Relaxed structures from a DFT study of C2H6 adsorbed on Si-terminated PtSi(011) (axes b < a < c)

They can include metastable forms and reference structures, such as a clean host or a free molecule. Learned potentials proposed many of the starting structures, and made any amorphous part.

A slab (C2H6Pt48Si48), relaxed in rev-vdW-DF2 with the first 48 atoms held:
104
Lattice="13.2958 0 0 -5.9615 11.8844 0 0 0 25" pbc="T T F"
Si 6.135 1.099 6
Si 12.101 1.52 6
Si 1.321 4.07 6
Si 7.286 4.491 6
Si -3.494 7.041 6
Si 2.472 7.462 6
Si 4.988 10.012 6
Si -2.342 10.433 6
Pt 3.877 0.831 6.859
Pt 8.06 2.352 6.859
Pt -0.938 3.802 6.859
Pt 3.245 5.323 6.859
Pt 7.544 6.773 6.859
Pt -1.569 8.294 6.859
Pt 2.729 9.744 6.859
Pt 6.912 11.265 6.859
Pt 10.164 0.376 7.21
Pt 1.167 1.826 7.21
Pt 5.35 3.347 7.21
Pt 9.648 4.797 7.21
Pt 0.535 6.318 7.21
Pt 4.834 7.768 7.21
Pt -4.279 9.289 7.21
Pt 0.019 10.739 7.21
Si 7.906 0.108 8.069
Si 10.422 2.658 8.069
Si 3.091 3.079 8.069
Si 5.607 5.629 8.069
Si -1.723 6.051 8.069
Si 0.793 8.601 8.069
Si 6.758 9.022 8.069
Si -4.021 11.572 8.069
Si 4.608 0.151 9.099
Si 7.124 2.701 9.099
Si -0.206 3.122 9.099
Si 2.31 5.672 9.099
Si 8.275 6.093 9.099
Si -2.505 8.643 9.099
Si 3.461 9.065 9.099
Si 5.977 11.615 9.099
Pt 0.567 0.984 9.958
Pt 4.866 2.433 9.958
Pt 9.049 3.955 9.958
Pt 0.051 5.405 9.958
Pt 4.234 6.926 9.958
Pt 8.533 8.376 9.958
Pt -0.58 9.897 9.958
Pt 3.719 11.347 9.958
Pt 6.953 0.474 10.266
Pt 11.175 1.971 10.266
Pt 2.138 3.445 10.266
Pt 6.361 4.941 10.266
Pt -2.676 6.416 10.266
Pt 1.547 7.912 10.266
Pt 5.806 9.387 10.266
Pt -3.268 10.884 10.264
Si 2.844 1.302 11.118
Si 8.944 1.641 11.121
Si -1.97 4.273 11.121
Si 4.129 4.611 11.121
Si 6.512 7.244 11.12
Si -0.685 7.583 11.119
Si 1.698 10.215 11.119
Si 7.796 10.554 11.12
Si -0.436 1.228 12.288
Si 5.534 1.647 12.288
Si 8.046 4.199 12.289
Si 0.719 4.617 12.289
Si 3.232 7.169 12.288
Si 9.201 7.588 12.289
Si -1.584 10.141 12.289
Si 4.387 10.56 12.288
Pt 10.534 0.985 13.048
Pt 1.545 2.429 13.05
Pt 5.72 3.956 13.048
Pt 10.027 5.401 13.049
Pt 0.907 6.926 13.047
Pt 5.213 8.372 13.047
Pt -3.91 9.899 13.044
Pt 0.399 11.343 13.046
Pt 3.576 0.43 13.195
Pt 7.835 1.904 13.2
Pt -1.237 3.401 13.2
Pt 3.021 4.875 13.199
Pt 7.244 6.372 13.199
Pt -1.793 7.846 13.197
Pt 2.432 9.342 13.198
Pt 6.688 10.818 13.199
Si 1.293 0.173 14.162
Si 3.815 2.72 14.165
Si 9.777 3.145 14.163
Si -1 5.693 14.166
Si 4.963 6.115 14.164
Si 7.48 8.663 14.164
Si 0.152 9.083 14.158
Si 2.666 11.634 14.164
H -3.116 9.272 16.144
H -1.392 11.137 16.175
C -2.053 10.956 17.038
H -2.885 11.674 16.966
H -1.728 8.799 17.141
C -2.559 9.517 17.063
H -3.232 9.341 17.915
H -1.483 11.2 17.947

A slab (C2H6Pt48Si48), relaxed in rev-vdW-DF2 with the first 48 atoms held:
104
Lattice="13.2958 0 0 -5.9615 11.8844 0 0 0 25" pbc="T T F"
Si 6.135 1.099 6
Si 12.101 1.52 6
Si 1.321 4.07 6
Si 7.286 4.491 6
Si -3.494 7.041 6
Si 2.472 7.462 6
Si 4.988 10.012 6
Si -2.342 10.433 6
Pt 3.877 0.831 6.859
Pt 8.06 2.352 6.859
Pt -0.938 3.802 6.859
Pt 3.245 5.323 6.859
Pt 7.544 6.773 6.859
Pt -1.569 8.294 6.859
Pt 2.729 9.744 6.859
Pt 6.912 11.265 6.859
Pt 10.164 0.376 7.21
Pt 1.167 1.826 7.21
Pt 5.35 3.347 7.21
Pt 9.648 4.797 7.21
Pt 0.535 6.318 7.21
Pt 4.834 7.768 7.21
Pt -4.279 9.289 7.21
Pt 0.019 10.739 7.21
Si 7.906 0.108 8.069
Si 10.422 2.658 8.069
Si 3.091 3.079 8.069
Si 5.607 5.629 8.069
Si -1.723 6.051 8.069
Si 0.793 8.601 8.069
Si 6.758 9.022 8.069
Si -4.021 11.572 8.069
Si 4.608 0.151 9.099
Si 7.124 2.701 9.099
Si -0.206 3.122 9.099
Si 2.31 5.672 9.099
Si 8.275 6.093 9.099
Si -2.505 8.643 9.099
Si 3.461 9.065 9.099
Si 5.977 11.615 9.099
Pt 0.567 0.984 9.958
Pt 4.866 2.433 9.958
Pt 9.049 3.955 9.958
Pt 0.051 5.405 9.958
Pt 4.234 6.926 9.958
Pt 8.533 8.376 9.958
Pt -0.58 9.897 9.958
Pt 3.719 11.347 9.958
Pt 6.953 0.473 10.265
Pt 11.175 1.971 10.264
Pt 2.139 3.445 10.266
Pt 6.361 4.942 10.266
Pt -2.676 6.416 10.266
Pt 1.547 7.913 10.266
Pt 5.806 9.387 10.266
Pt -3.267 10.883 10.266
Si 2.845 1.302 11.12
Si 8.942 1.642 11.119
Si -1.97 4.273 11.12
Si 4.129 4.612 11.121
Si 6.512 7.245 11.12
Si -0.685 7.583 11.121
Si 1.698 10.215 11.121
Si 7.797 10.554 11.119
Si -0.435 1.228 12.289
Si 5.534 1.647 12.289
Si 8.046 4.199 12.288
Si 0.719 4.618 12.289
Si 3.232 7.17 12.289
Si 9.202 7.589 12.288
Si -1.582 10.141 12.289
Si 4.386 10.559 12.289
Pt 10.533 0.986 13.038
Pt 1.546 2.431 13.048
Pt 5.719 3.957 13.048
Pt 10.027 5.401 13.048
Pt 0.906 6.927 13.049
Pt 5.213 8.372 13.048
Pt -3.908 9.898 13.049
Pt 0.399 11.344 13.048
Pt 3.578 0.429 13.198
Pt 7.835 1.905 13.2
Pt -1.238 3.401 13.198
Pt 3.021 4.876 13.2
Pt 7.245 6.372 13.198
Pt -1.792 7.847 13.2
Pt 2.431 9.343 13.2
Pt 6.689 10.816 13.195
Si 1.298 0.172 14.163
Si 3.814 2.721 14.163
Si 9.776 3.144 14.162
Si -0.999 5.691 14.164
Si 4.963 6.116 14.163
Si 7.484 8.662 14.164
Si 0.15 9.087 14.163
Si 2.668 11.636 14.165
H 5.354 11.005 16.082
H 12.358 1.434 16.236
H 10.712 1.456 16.895
C 11.721 1.039 17.043
C 5.736 11.398 17.039
H 6.744 10.979 17.183
H 5.092 11.001 17.838
H 12.107 1.433 17.994

A slab (C2H6Pt48Si48), relaxed in rev-vdW-DF2 with the first 48 atoms held:
104
Lattice="13.2958 0 0 -5.9615 11.8844 0 0 0 25" pbc="T T F"
Si 6.135 1.099 6
Si 12.101 1.52 6
Si 1.321 4.07 6
Si 7.286 4.491 6
Si -3.494 7.041 6
Si 2.472 7.462 6
Si 4.988 10.012 6
Si -2.342 10.433 6
Pt 3.877 0.831 6.859
Pt 8.06 2.352 6.859
Pt -0.938 3.802 6.859
Pt 3.245 5.323 6.859
Pt 7.544 6.773 6.859
Pt -1.569 8.294 6.859
Pt 2.729 9.744 6.859
Pt 6.912 11.265 6.859
Pt 10.164 0.376 7.21
Pt 1.167 1.826 7.21
Pt 5.35 3.347 7.21
Pt 9.648 4.797 7.21
Pt 0.535 6.318 7.21
Pt 4.834 7.768 7.21
Pt -4.279 9.289 7.21
Pt 0.019 10.739 7.21
Si 7.906 0.108 8.069
Si 10.422 2.658 8.069
Si 3.091 3.079 8.069
Si 5.607 5.629 8.069
Si -1.723 6.051 8.069
Si 0.793 8.601 8.069
Si 6.758 9.022 8.069
Si -4.021 11.572 8.069
Si 4.608 0.151 9.099
Si 7.124 2.701 9.099
Si -0.206 3.122 9.099
Si 2.31 5.672 9.099
Si 8.275 6.093 9.099
Si -2.505 8.643 9.099
Si 3.461 9.065 9.099
Si 5.977 11.615 9.099
Pt 0.567 0.984 9.958
Pt 4.866 2.433 9.958
Pt 9.049 3.955 9.958
Pt 0.051 5.405 9.958
Pt 4.234 6.926 9.958
Pt 8.533 8.376 9.958
Pt -0.58 9.897 9.958
Pt 3.719 11.347 9.958
Pt 6.953 0.474 10.265
Pt 11.175 1.97 10.266
Pt 2.138 3.445 10.266
Pt 6.361 4.942 10.266
Pt -2.676 6.416 10.266
Pt 1.546 7.913 10.265
Pt 5.806 9.387 10.266
Pt -3.268 10.884 10.266
Si 2.845 1.303 11.115
Si 8.943 1.641 11.121
Si -1.97 4.273 11.121
Si 4.129 4.612 11.121
Si 6.512 7.244 11.121
Si -0.685 7.583 11.121
Si 1.698 10.215 11.12
Si 7.796 10.554 11.12
Si -0.438 1.229 12.287
Si 5.534 1.647 12.288
Si 8.046 4.199 12.288
Si 0.719 4.617 12.289
Si 3.232 7.17 12.288
Si 9.201 7.589 12.289
Si -1.583 10.139 12.289
Si 4.386 10.56 12.288
Pt 10.533 0.985 13.048
Pt 1.545 2.429 13.048
Pt 5.72 3.956 13.048
Pt 10.026 5.401 13.049
Pt 0.906 6.927 13.046
Pt 5.213 8.371 13.048
Pt -3.909 9.899 13.049
Pt 0.4 11.343 13.045
Pt 3.576 0.429 13.188
Pt 7.835 1.904 13.2
Pt -1.238 3.402 13.2
Pt 3.021 4.875 13.199
Pt 7.244 6.372 13.199
Pt -1.794 7.846 13.201
Pt 2.431 9.342 13.199
Pt 6.687 10.817 13.198
Si 1.292 0.175 14.155
Si 3.814 2.72 14.165
Si 9.776 3.144 14.163
Si -1 5.693 14.165
Si 4.962 6.114 14.163
Si 7.482 8.663 14.165
Si 0.15 9.085 14.16
Si 2.666 11.634 14.166
H -2.058 10.69 16.173
H 5.091 0.093 16.441
H 2.734 0.984 16.786
C -1.645 11.37 16.935
C 3.227 0.36 17.55
H -1.149 10.751 17.698
H -3.515 11.637 18.031
H 3.638 1.04 18.31

A slab (C2H6Pt48Si48), relaxed in rev-vdW-DF2 with the first 48 atoms held:
104
Lattice="13.2958 0 0 -5.9615 11.8844 0 0 0 25" pbc="T T F"
Si 6.135 1.099 6
Si 12.101 1.52 6
Si 1.321 4.07 6
Si 7.286 4.491 6
Si -3.494 7.041 6
Si 2.472 7.462 6
Si 4.988 10.012 6
Si -2.342 10.433 6
Pt 3.877 0.831 6.859
Pt 8.06 2.352 6.859
Pt -0.938 3.802 6.859
Pt 3.245 5.323 6.859
Pt 7.544 6.773 6.859
Pt -1.569 8.294 6.859
Pt 2.729 9.744 6.859
Pt 6.912 11.265 6.859
Pt 10.164 0.376 7.21
Pt 1.167 1.826 7.21
Pt 5.35 3.347 7.21
Pt 9.648 4.797 7.21
Pt 0.535 6.318 7.21
Pt 4.834 7.768 7.21
Pt -4.279 9.289 7.21
Pt 0.019 10.739 7.21
Si 7.906 0.108 8.069
Si 10.422 2.658 8.069
Si 3.091 3.079 8.069
Si 5.607 5.629 8.069
Si -1.723 6.051 8.069
Si 0.793 8.601 8.069
Si 6.758 9.022 8.069
Si -4.021 11.572 8.069
Si 4.608 0.151 9.099
Si 7.124 2.701 9.099
Si -0.206 3.122 9.099
Si 2.31 5.672 9.099
Si 8.275 6.093 9.099
Si -2.505 8.643 9.099
Si 3.461 9.065 9.099
Si 5.977 11.615 9.099
Pt 0.567 0.984 9.958
Pt 4.866 2.433 9.958
Pt 9.049 3.955 9.958
Pt 0.051 5.405 9.958
Pt 4.234 6.926 9.958
Pt 8.533 8.376 9.958
Pt -0.58 9.897 9.958
Pt 3.719 11.347 9.958
Pt 6.953 0.474 10.266
Pt 11.176 1.971 10.263
Pt 2.139 3.445 10.265
Pt 6.361 4.942 10.266
Pt -2.676 6.416 10.266
Pt 1.547 7.913 10.266
Pt 5.806 9.387 10.267
Pt -3.268 10.884 10.265
Si 2.845 1.302 11.119
Si 8.943 1.642 11.119
Si -1.97 4.273 11.12
Si 4.129 4.612 11.12
Si 6.512 7.245 11.121
Si -0.685 7.582 11.12
Si 1.698 10.215 11.121
Si 7.796 10.555 11.12
Si -0.437 1.228 12.288
Si 5.534 1.647 12.288
Si 8.045 4.199 12.289
Si 0.719 4.617 12.289
Si 3.231 7.17 12.288
Si 9.201 7.588 12.288
Si -1.581 10.14 12.288
Si 4.387 10.558 12.289
Pt 10.532 0.986 13.037
Pt 1.546 2.429 13.045
Pt 5.719 3.957 13.048
Pt 10.027 5.401 13.049
Pt 0.906 6.927 13.048
Pt 5.213 8.372 13.05
Pt -3.907 9.897 13.045
Pt 0.399 11.343 13.048
Pt 3.579 0.429 13.198
Pt 7.835 1.905 13.199
Pt -1.239 3.401 13.199
Pt 3.021 4.875 13.199
Pt 7.244 6.372 13.2
Pt -1.793 7.846 13.199
Pt 2.43 9.343 13.2
Pt 6.688 10.816 13.2
Si 1.299 0.169 14.155
Si 3.813 2.721 14.165
Si 9.774 3.143 14.164
Si -0.999 5.692 14.165
Si 4.962 6.115 14.163
Si 7.482 8.663 14.167
Si 0.149 9.086 14.163
Si 2.667 11.635 14.164
H -0.547 2.366 16.078
H 11.624 0.089 16.213
H 10.534 1.351 16.817
C 11.492 0.841 17.008
C -0.643 1.83 17.037
H 0.315 1.321 17.224
H -0.777 2.587 17.823
H 11.396 0.303 17.962

A slab (C2H6Pt48Si48), relaxed in rev-vdW-DF2 with the first 48 atoms held:
104
Lattice="13.2958 0 0 -5.9615 11.8844 0 0 0 25" pbc="T T F"
Si 6.135 1.099 6
Si 12.101 1.52 6
Si 1.321 4.07 6
Si 7.286 4.491 6
Si -3.494 7.041 6
Si 2.472 7.462 6
Si 4.988 10.012 6
Si -2.342 10.433 6
Pt 3.877 0.831 6.859
Pt 8.06 2.352 6.859
Pt -0.938 3.802 6.859
Pt 3.245 5.323 6.859
Pt 7.544 6.773 6.859
Pt -1.569 8.294 6.859
Pt 2.729 9.744 6.859
Pt 6.912 11.265 6.859
Pt 10.164 0.376 7.21
Pt 1.167 1.826 7.21
Pt 5.35 3.347 7.21
Pt 9.648 4.797 7.21
Pt 0.535 6.318 7.21
Pt 4.834 7.768 7.21
Pt -4.279 9.289 7.21
Pt 0.019 10.739 7.21
Si 7.906 0.108 8.069
Si 10.422 2.658 8.069
Si 3.091 3.079 8.069
Si 5.607 5.629 8.069
Si -1.723 6.051 8.069
Si 0.793 8.601 8.069
Si 6.758 9.022 8.069
Si -4.021 11.572 8.069
Si 4.608 0.151 9.099
Si 7.124 2.701 9.099
Si -0.206 3.122 9.099
Si 2.31 5.672 9.099
Si 8.275 6.093 9.099
Si -2.505 8.643 9.099
Si 3.461 9.065 9.099
Si 5.977 11.615 9.099
Pt 0.567 0.984 9.958
Pt 4.866 2.433 9.958
Pt 9.049 3.955 9.958
Pt 0.051 5.405 9.958
Pt 4.234 6.926 9.958
Pt 8.533 8.376 9.958
Pt -0.58 9.897 9.958
Pt 3.719 11.347 9.958
Pt 6.953 0.473 10.265
Pt 11.175 1.971 10.264
Pt 2.139 3.445 10.267
Pt 6.361 4.942 10.266
Pt -2.676 6.416 10.266
Pt 1.547 7.913 10.266
Pt 5.806 9.387 10.266
Pt -3.267 10.883 10.266
Si 2.844 1.302 11.121
Si 8.942 1.642 11.119
Si -1.97 4.273 11.12
Si 4.129 4.612 11.121
Si 6.512 7.244 11.12
Si -0.685 7.583 11.121
Si 1.698 10.215 11.121
Si 7.797 10.554 11.118
Si -0.436 1.227 12.289
Si 5.533 1.647 12.289
Si 8.045 4.199 12.289
Si 0.719 4.617 12.289
Si 3.231 7.17 12.289
Si 9.201 7.588 12.288
Si -1.583 10.141 12.289
Si 4.385 10.558 12.289
Pt 10.533 0.985 13.038
Pt 1.544 2.43 13.049
Pt 5.719 3.956 13.049
Pt 10.027 5.401 13.048
Pt 0.905 6.927 13.049
Pt 5.213 8.371 13.047
Pt -3.908 9.898 13.049
Pt 0.398 11.344 13.047
Pt 3.576 0.429 13.199
Pt 7.834 1.905 13.199
Pt -1.239 3.4 13.199
Pt 3.021 4.875 13.2
Pt 7.244 6.371 13.198
Pt -1.793 7.847 13.2
Pt 2.429 9.342 13.2
Pt 6.688 10.815 13.193
Si 1.295 0.172 14.165
Si 3.813 2.72 14.163
Si 9.776 3.143 14.164
Si -1 5.691 14.163
Si 4.962 6.116 14.164
Si 7.484 8.661 14.163
Si 0.149 9.087 14.164
Si 2.666 11.635 14.163
H 5.117 10.602 16.099
H 12.018 1.079 16.235
H 10.389 1.02 16.933
C 5.509 11.011 17.044
C 11.42 0.651 17.055
H 6.54 10.641 17.157
H 4.91 10.581 17.862
H 11.809 1.061 17.999
